Relaxed structures: C2/c NdB3O6(10-1) on Fd-3m Si(110)

2 cells of NdB3O6(10-1) on 6 of Si(110), with [101] along [1-10]; the film is strained by +0.8% and −2.6% in the plane and +1.0% along its normal. The learned potential PET-MAD placed the film on the substrate, for up to three pairs of terminations. DFT then relaxed up to 6 Å on each side of the interface, with the rest of the substrate held and the rest of the film rigid, and the same atoms of each slab alone.

The interface (72 B, 12 H, 24 Nd, 144 O and 144 Si atoms), relaxed in r2SCAN+rVV10:
396
Lattice="7.6806 0 0 0 16.293 0 0 0 56" pbc="T T F"
H 0.008 2.223 6.9
H 3.848 2.223 6.9
H 1.932 4.58 6.9
H 5.772 4.58 6.9
H 0.008 7.654 6.9
H 3.848 7.654 6.9
H 1.932 10.011 6.9
H 5.772 10.011 6.9
H 0.008 13.085 6.9
H 3.848 13.085 6.9
H 1.932 15.443 6.9
H 5.772 15.443 6.9
Si 1.927 0.02 8.116
Si 5.768 0.02 8.116
Si 0.008 1.355 8.117
Si 3.849 1.355 8.117
Si 1.927 5.451 8.116
Si 5.768 5.451 8.116
Si 0.008 6.786 8.117
Si 3.849 6.786 8.117
Si 1.927 10.882 8.116
Si 5.768 10.882 8.116
Si 0.008 12.217 8.117
Si 3.849 12.217 8.117
Si 0.006 2.723 10.016
Si 3.846 2.723 10.016
Si 1.927 4.077 10.015
Si 5.767 4.077 10.015
Si 0.006 8.154 10.016
Si 3.846 8.154 10.016
Si 1.927 9.508 10.015
Si 5.767 9.508 10.015
Si 0.006 13.585 10.016
Si 3.846 13.585 10.016
Si 1.927 14.939 10.015
Si 5.767 14.939 10.015
Si 1.922 0.004 11.93
Si 5.763 0.004 11.93
Si 0.004 1.359 11.929
Si 3.844 1.359 11.929
Si 1.922 5.435 11.93
Si 5.763 5.435 11.93
Si 0.004 6.79 11.929
Si 3.844 6.79 11.929
Si 1.922 10.866 11.93
Si 5.763 10.866 11.93
Si 0.004 12.221 11.929
Si 3.844 12.221 11.929
Si 0 2.716 13.843
Si 3.84 2.716 13.843
Si 1.92 4.073 13.843
Si 5.76 4.073 13.843
Si 0 8.146 13.843
Si 3.84 8.146 13.843
Si 1.92 9.504 13.843
Si 5.76 9.504 13.843
Si 0 13.578 13.843
Si 3.84 13.578 13.843
Si 1.92 14.935 13.843
Si 5.76 14.935 13.843
Si 1.92 0 15.763
Si 5.76 0 15.763
Si 0 1.358 15.763
Si 3.84 1.358 15.763
Si 1.92 5.431 15.763
Si 5.76 5.431 15.763
Si 0 6.789 15.763
Si 3.84 6.789 15.763
Si 1.92 10.862 15.763
Si 5.76 10.862 15.763
Si 0 12.22 15.763
Si 3.84 12.22 15.763
Si 0 2.716 17.683
Si 3.84 2.716 17.683
Si 1.92 4.073 17.683
Si 5.76 4.073 17.683
Si 0 8.146 17.683
Si 3.84 8.146 17.683
Si 1.92 9.504 17.683
Si 5.76 9.504 17.683
Si 0 13.578 17.683
Si 3.84 13.578 17.683
Si 1.92 14.935 17.683
Si 5.76 14.935 17.683
Si 1.92 0 19.604
Si 5.76 0 19.604
Si 0 1.358 19.604
Si 3.84 1.358 19.604
Si 1.92 5.431 19.604
Si 5.76 5.431 19.604
Si 0 6.789 19.604
Si 3.84 6.789 19.604
Si 1.92 10.862 19.604
Si 5.76 10.862 19.604
Si 0 12.22 19.604
Si 3.84 12.22 19.604
Si 0 2.716 21.524
Si 3.84 2.716 21.524
Si 1.92 4.073 21.524
Si 5.76 4.073 21.524
Si 0 8.146 21.524
Si 3.84 8.146 21.524
Si 1.92 9.504 21.524
Si 5.76 9.504 21.524
Si 0 13.578 21.524
Si 3.84 13.578 21.524
Si 1.92 14.935 21.524
Si 5.76 14.935 21.524
Si 1.92 0 23.444
Si 5.76 0 23.444
Si 0 1.358 23.444
Si 3.84 1.358 23.444
Si 1.92 5.431 23.444
Si 5.76 5.431 23.444
Si 0 6.789 23.444
Si 3.84 6.789 23.444
Si 1.92 10.862 23.444
Si 5.76 10.862 23.444
Si 0 12.22 23.444
Si 3.84 12.22 23.444
Si 1.891 4.042 25.299
Si 5.778 4.063 25.334
Si 3.843 8.174 25.293
Si 5.77 9.482 25.35
Si 3.841 2.741 25.373
Si 7.668 2.698 25.381
Si 7.669 8.121 25.369
Si 1.906 9.469 25.366
Si 0.004 13.566 25.445
Si 3.837 13.598 25.407
Si 1.91 14.993 25.419
Si 5.766 14.985 25.418
Si 1.879 5.452 27.117
Si 3.838 6.704 27.056
Si 5.749 5.397 27.231
Si 3.842 12.024 27.241
Si 1.914 0.183 27.283
Si 5.752 0.166 27.287
Si 7.655 6.811 27.308
Si 0.026 11.946 27.298
Si 3.835 1.513 27.399
Si 1.972 10.654 27.41
Si 5.742 10.684 27.372
Si 7.661 1.525 27.453
Si 0.006 13.837 28.518
Si 3.803 13.835 28.582
Si 5.755 14.934 29.044
Si 1.894 15.016 29.093
Si 7.55 3.21 29.183
Si 1.899 4.465 29.185
Si 3.895 7.555 29.174
Si 2.134 9.102 29.238
Si 5.727 9.1 29.155
Si 3.731 3.012 29.257
Si 5.604 4.499 29.389
Si 0.063 7.89 29.433
O 3.478 2.015 30.835
O 2.857 9.8 30.834
O 5.277 9.843 30.782
O 7.278 11.062 30.937
O 7.674 2.763 30.992
B 4.412 0.985 31.239
O 5.757 1.303 31.224
B 4.092 9.133 31.24
O 1.794 11.919 31.206
B 0.407 12.119 31.219
B 0.722 3.914 31.506
O 0.056 13.373 31.521
O 4.02 16.077 31.647
O 0.229 5.103 31.805
B 6.359 10.412 31.79
O 2.022 3.698 31.895
Nd 2.493 6.201 31.923
B 2.349 10.79 31.902
B 6.598 2.217 31.97
Nd 2.427 14.257 32.001
Nd 6.329 6.748 32.073
O 4.144 8.143 32.102
Nd 6.251 15.043 32.075
B 2.766 2.537 32.184
O 4.607 13.279 32.313
O 6.915 9.257 32.501
O 0.809 15.819 32.47
O 4.537 5.156 32.565
B 0.61 9.012 32.638
B 4.603 11.974 32.6
B 0.86 0.823 32.75
O 6.031 3.31 32.672
B 4.782 3.859 32.748
O 0.935 7.728 32.664
O 1.448 10.104 32.803
O 3.421 11.244 32.767
O 5.74 11.216 32.805
O 2.029 1.525 32.86
O 7.315 1.449 32.99
O 3.814 2.904 33.087
O 1.658 5.277 34.239
O 1.603 13.38 34.205
O 7.028 5.864 34.34
O 3.239 6.924 34.321
O 5.513 7.587 34.309
O 7.004 14.026 34.303
O 3.157 15.081 34.288
O 5.435 15.703 34.255
B 0.327 4.905 34.506
B 4.149 7.929 34.477
B 0.258 13.036 34.493
B 4.099 16.051 34.563
O 0.136 3.656 34.925
O 3.909 9.176 34.886
O 0.049 11.799 34.91
O 3.914 0.954 35.078
Nd 6.177 10.043 35.15
Nd 2.349 10.891 35.139
Nd 6.234 1.925 35.204
Nd 2.415 2.773 35.217
B 2.388 6.164 35.17
B 6.219 6.662 35.226
B 2.334 14.285 35.161
B 6.184 14.804 35.192
O 0.798 9.151 35.437
O 4.659 11.822 35.427
O 0.845 1.004 35.525
O 4.722 3.669 35.555
B 4.452 4.918 35.918
B 0.611 7.905 35.873
B 4.419 13.056 35.852
B 0.588 16.047 35.885
O 3.099 5.239 36.105
O 5.343 5.946 36.119
O 1.543 6.913 36.078
O 6.967 7.537 36.149
O 3.072 13.392 36.072
O 5.322 14.075 36.084
O 1.47 15.001 36.06
O 6.916 15.714 36.092
O 5.243 1.216 37.433
O 6.811 2.84 37.448
O 1.406 3.465 37.436
O 5.243 9.363 37.433
O 6.811 10.987 37.448
O 1.406 11.611 37.436
O 2.967 1.835 37.452
O 2.967 9.982 37.452
B 3.907 0.866 37.679
B 0.067 3.812 37.677
B 3.907 9.013 37.679
B 0.067 11.959 37.677
O 7.509 5.021 38.145
O 3.671 7.805 38.148
O 7.509 13.167 38.145
O 3.671 15.951 38.148
B 5.981 2.102 38.364
B 2.141 2.577 38.368
Nd 2.141 5.956 38.363
Nd 5.981 6.869 38.368
B 5.981 10.249 38.364
B 2.141 10.723 38.368
Nd 2.141 14.102 38.363
Nd 5.981 15.015 38.368
O 4.449 5.022 38.587
O 0.614 7.806 38.58
O 4.449 13.168 38.587
O 0.614 15.953 38.58
B 0.374 0.866 39.051
B 4.215 3.813 39.055
B 0.374 9.012 39.051
B 4.215 11.96 39.055
O 6.716 1.213 39.295
O 1.313 1.836 39.282
O 5.159 2.846 39.281
O 2.88 3.46 39.299
O 6.716 9.36 39.295
O 1.313 9.982 39.282
O 5.159 10.993 39.281
O 2.88 11.606 39.299
O 1.18 5.29 40.614
O 6.584 5.908 40.633
O 2.747 6.914 40.629
O 5.023 7.538 40.617
O 1.18 13.436 40.614
O 6.584 14.055 40.633
O 2.747 15.06 40.629
O 5.023 15.685 40.617
B 7.524 4.939 40.86
B 3.684 7.886 40.858
B 7.524 13.086 40.86
B 3.684 16.032 40.858
O 3.446 0.947 41.326
O 7.288 3.731 41.329
O 3.446 9.094 41.326
O 7.288 11.878 41.329
Nd 5.758 1.883 41.544
Nd 1.917 2.796 41.549
B 1.918 6.175 41.545
B 5.758 6.65 41.549
Nd 5.758 10.029 41.544
Nd 1.917 10.942 41.549
B 1.918 14.322 41.545
B 5.758 14.796 41.549
O 0.386 0.949 41.768
O 4.231 3.733 41.761
O 0.386 9.095 41.768
O 4.231 11.879 41.761
B 3.992 4.939 42.232
B 0.151 7.886 42.236
B 3.992 13.086 42.232
B 0.151 16.033 42.236
O 2.653 5.287 42.476
O 4.93 5.909 42.463
O 1.095 6.919 42.462
O 6.497 7.533 42.48
O 2.653 13.433 42.476
O 4.93 14.056 42.463
O 1.095 15.066 42.462
O 6.497 15.68 42.48
O 4.797 1.216 43.795
O 2.52 1.835 43.814
O 6.364 2.84 43.81
O 0.959 3.465 43.799
O 4.797 9.363 43.795
O 2.52 9.982 43.814
O 6.364 10.987 43.81
O 0.959 11.611 43.799
B 3.459 0.847 44.033
B 7.3 3.83 44.032
B 3.459 8.994 44.033
B 7.3 11.977 44.032
O 7.061 5.061 44.451
O 3.223 7.763 44.452
O 7.061 13.207 44.451
O 3.223 15.909 44.452
B 5.541 2.092 44.721
B 1.701 2.586 44.725
B 5.541 10.239 44.721
B 1.701 10.733 44.725
Nd 1.696 5.963 44.809
Nd 5.536 6.863 44.813
Nd 1.696 14.109 44.809
Nd 5.536 15.009 44.813
O 4.031 5.066 45.057
O 0.195 7.76 45.051
O 4.031 13.212 45.057
O 0.195 15.907 45.051
B 7.63 0.855 45.422
B 3.79 3.823 45.425
B 7.63 9.001 45.422
B 3.79 11.97 45.425
O 0.863 1.855 45.641
O 4.707 2.825 45.64
O 0.863 10.001 45.641
O 4.707 10.972 45.64
O 6.292 1.201 45.654
O 2.454 3.472 45.659
O 6.292 9.347 45.654
O 2.454 11.619 45.659
O 0.667 5.243 47.075
O 6.102 5.913 47.15
O 2.263 6.904 47.147
O 4.509 7.58 47.076
O 0.667 13.39 47.075
O 6.102 14.06 47.15
O 2.263 15.05 47.147
O 4.509 15.726 47.076
B 7.02 4.923 47.376
B 3.179 7.895 47.376
B 7.02 13.07 47.376
B 3.179 16.042 47.376
O 2.949 0.994 47.814
O 6.791 3.677 47.812
O 2.949 9.141 47.814
O 6.791 11.823 47.812
Nd 5.313 1.838 47.966
Nd 1.472 2.836 47.97
Nd 5.313 9.984 47.966
Nd 1.472 10.983 47.97
B 1.418 6.142 48.063
B 5.26 6.679 48.064
B 1.418 14.289 48.063
B 5.26 14.826 48.064
O 7.654 1.123 48.664
O 3.818 3.555 48.652
O 7.654 9.27 48.664
O 3.818 11.701 48.652
B 3.53 4.885 48.794
B 7.371 7.939 48.799
B 3.53 13.031 48.794
B 7.371 16.085 48.799
O 2.158 5.148 48.858
O 4.403 5.913 48.877
O 0.567 6.912 48.877
O 6.001 7.67 48.859
O 2.158 13.295 48.858
O 4.403 14.06 48.877
O 0.567 15.059 48.877
O 6.001 15.817 48.859

The strained slab of C2/c NdB3O6(10-1) alone (72 B, 24 Nd and 144 O atoms), relaxed in r2SCAN+rVV10:
240
Lattice="7.6806 0 0 0 16.293 0 0 0 32" pbc="T T F"
O 3.415 1.872 7.234
O 7.256 2.869 7.234
O 3.415 10.019 7.234
O 7.256 11.015 7.234
B 4.282 0.833 7.322
O 5.659 1.091 7.256
O 1.819 3.65 7.257
B 0.442 3.908 7.323
B 4.282 8.979 7.322
O 5.659 9.237 7.256
O 1.819 11.797 7.257
B 0.442 12.055 7.323
O 0.155 5.239 7.458
O 3.996 7.649 7.458
O 0.155 13.385 7.458
O 3.996 15.795 7.458
B 6.393 2.1 8.045
B 2.553 2.641 8.046
B 6.393 10.246 8.045
B 2.553 10.788 8.046
Nd 2.472 5.952 8.116
Nd 6.312 6.936 8.117
Nd 2.472 14.098 8.116
Nd 6.312 15.082 8.117
O 4.817 5.104 8.24
O 0.977 7.784 8.24
O 4.817 13.25 8.24
O 0.977 15.93 8.24
B 0.777 0.877 8.715
B 4.618 3.864 8.715
B 0.777 9.023 8.715
B 4.618 12.011 8.715
O 7.134 1.206 9.045
O 1.702 1.866 8.953
O 5.542 2.875 8.952
O 3.294 3.535 9.046
O 7.135 9.352 9.045
O 1.702 10.012 8.953
O 5.542 11.022 8.952
O 3.294 11.681 9.046
O 1.493 5.314 10.286
O 6.912 5.936 10.337
O 3.073 6.951 10.336
O 5.334 7.574 10.287
O 1.493 13.461 10.286
O 6.912 14.082 10.337
O 3.073 15.097 10.336
O 5.334 15.72 10.287
B 0.164 4.944 10.559
B 4.004 7.943 10.559
B 0.164 13.091 10.559
B 4.004 16.09 10.559
O 3.796 1.03 10.976
O 7.638 3.711 10.976
O 3.796 9.176 10.976
O 7.638 11.857 10.976
Nd 6.115 1.93 11.226
Nd 2.275 2.81 11.227
B 2.238 6.189 11.237
B 6.078 6.699 11.239
Nd 6.115 10.077 11.226
Nd 2.275 10.956 11.227
B 2.238 14.335 11.237
B 6.078 14.845 11.239
O 0.742 1.053 11.608
O 4.583 3.687 11.609
O 0.742 9.2 11.608
O 4.583 11.834 11.609
B 4.33 4.937 11.954
B 0.489 7.951 11.954
B 4.33 13.083 11.954
B 0.489 16.097 11.954
O 2.976 5.284 12.136
O 5.231 5.968 12.139
O 1.392 6.92 12.138
O 6.816 7.603 12.138
O 2.976 13.43 12.136
O 5.231 14.115 12.139
O 1.392 15.066 12.138
O 6.816 15.749 12.138
O 5.134 1.248 13.503
O 2.857 1.866 13.522
O 6.702 2.871 13.518
O 1.297 3.496 13.506
O 5.134 9.394 13.503
O 2.857 10.013 13.522
O 6.702 11.018 13.518
O 1.297 11.643 13.506
B 3.798 0.897 13.749
B 7.639 3.843 13.747
B 3.798 9.044 13.749
B 7.639 11.99 13.747
O 7.4 5.052 14.215
O 3.562 7.836 14.218
O 7.4 13.198 14.215
O 3.562 15.982 14.218
B 5.872 2.133 14.434
B 2.032 2.608 14.438
Nd 2.032 5.987 14.433
Nd 5.872 6.9 14.438
B 5.872 10.28 14.434
B 2.032 10.754 14.438
Nd 2.032 14.133 14.433
Nd 5.872 15.047 14.438
O 0.505 7.837 14.65
O 0.505 15.984 14.65
O 4.34 5.053 14.657
O 4.34 13.2 14.657
B 0.265 0.897 15.121
B 4.106 3.844 15.125
B 0.265 9.044 15.121
B 4.106 11.991 15.125
O 6.607 1.244 15.365
O 1.204 1.867 15.352
O 5.05 2.877 15.351
O 2.771 3.491 15.369
O 6.607 9.391 15.365
O 1.204 10.013 15.352
O 5.05 11.024 15.351
O 2.771 11.637 15.369
O 1.071 5.321 16.684
O 6.475 5.939 16.703
O 2.638 6.945 16.699
O 4.914 7.569 16.688
O 1.071 13.467 16.684
O 6.475 14.086 16.703
O 2.638 15.091 16.699
O 4.914 15.716 16.688
B 7.416 4.971 16.93
B 3.575 7.917 16.928
B 7.416 13.117 16.93
B 3.575 16.063 16.928
O 3.337 0.978 17.396
O 7.179 3.762 17.399
O 3.337 9.125 17.396
O 7.179 11.909 17.399
Nd 5.649 1.914 17.614
Nd 1.808 2.827 17.619
B 1.809 6.207 17.615
B 5.649 6.681 17.619
Nd 5.649 10.06 17.614
Nd 1.808 10.973 17.619
B 1.809 14.353 17.615
B 5.649 14.828 17.619
O 0.277 0.98 17.838
O 4.122 3.764 17.831
O 0.277 9.126 17.838
O 4.122 11.911 17.831
B 3.882 4.97 18.302
B 0.042 7.917 18.306
B 3.882 13.117 18.302
B 0.042 16.064 18.306
O 2.544 5.318 18.546
O 4.821 5.94 18.533
O 0.986 6.95 18.532
O 2.544 13.464 18.546
O 4.821 14.087 18.533
O 0.986 15.097 18.532
O 6.388 7.564 18.551
O 6.388 15.711 18.551
O 4.688 1.248 19.866
O 2.411 1.866 19.884
O 6.255 2.871 19.88
O 0.85 3.496 19.869
O 4.688 9.394 19.866
O 2.411 10.013 19.884
O 6.255 11.018 19.88
O 0.85 11.643 19.869
B 3.35 0.878 20.103
B 7.191 3.861 20.102
B 3.35 9.025 20.103
B 7.191 12.008 20.102
O 6.952 5.092 20.521
O 3.114 7.794 20.522
O 6.952 13.238 20.521
O 3.114 15.94 20.522
B 5.432 2.123 20.791
B 1.592 2.618 20.795
B 5.432 10.27 20.791
B 1.592 10.764 20.795
Nd 1.587 5.994 20.879
Nd 5.427 6.894 20.883
Nd 1.587 14.14 20.879
Nd 5.427 15.04 20.883
O 3.922 5.097 21.127
O 0.086 7.791 21.121
O 3.922 13.243 21.127
O 0.086 15.938 21.121
B 7.521 0.886 21.492
B 3.681 3.854 21.495
B 7.521 9.033 21.492
B 3.681 12.001 21.495
O 6.183 1.232 21.724
O 0.754 1.886 21.711
O 4.598 2.856 21.71
O 2.345 3.503 21.729
O 6.183 9.378 21.724
O 0.754 10.032 21.711
O 4.598 11.003 21.71
O 2.345 11.65 21.729
O 0.558 5.274 23.145
O 4.4 7.611 23.146
O 0.558 13.421 23.145
O 4.4 15.758 23.146
O 5.993 5.945 23.22
O 2.154 6.935 23.217
O 5.993 14.091 23.22
O 2.154 15.082 23.217
B 6.911 4.954 23.446
B 3.07 7.926 23.446
B 6.911 13.101 23.446
B 3.07 16.073 23.446
O 2.84 1.025 23.884
O 6.682 3.708 23.881
O 2.84 9.172 23.884
O 6.682 11.854 23.881
Nd 5.204 1.869 24.036
Nd 1.363 2.867 24.04
Nd 5.204 10.015 24.036
Nd 1.363 11.014 24.04
B 1.309 6.173 24.133
B 5.151 6.71 24.134
B 1.309 14.32 24.133
B 5.151 14.857 24.134
O 7.545 1.155 24.734
O 3.709 3.586 24.722
O 7.545 9.301 24.734
O 3.709 11.733 24.722
B 3.421 4.916 24.864
O 2.049 5.179 24.928
O 4.294 5.944 24.947
O 0.458 6.943 24.947
O 5.892 7.702 24.929
B 7.262 7.97 24.869
B 3.421 13.062 24.864
O 2.049 13.326 24.928
O 4.294 14.091 24.947
O 0.458 15.09 24.947
O 5.892 15.848 24.929
B 7.262 16.116 24.869
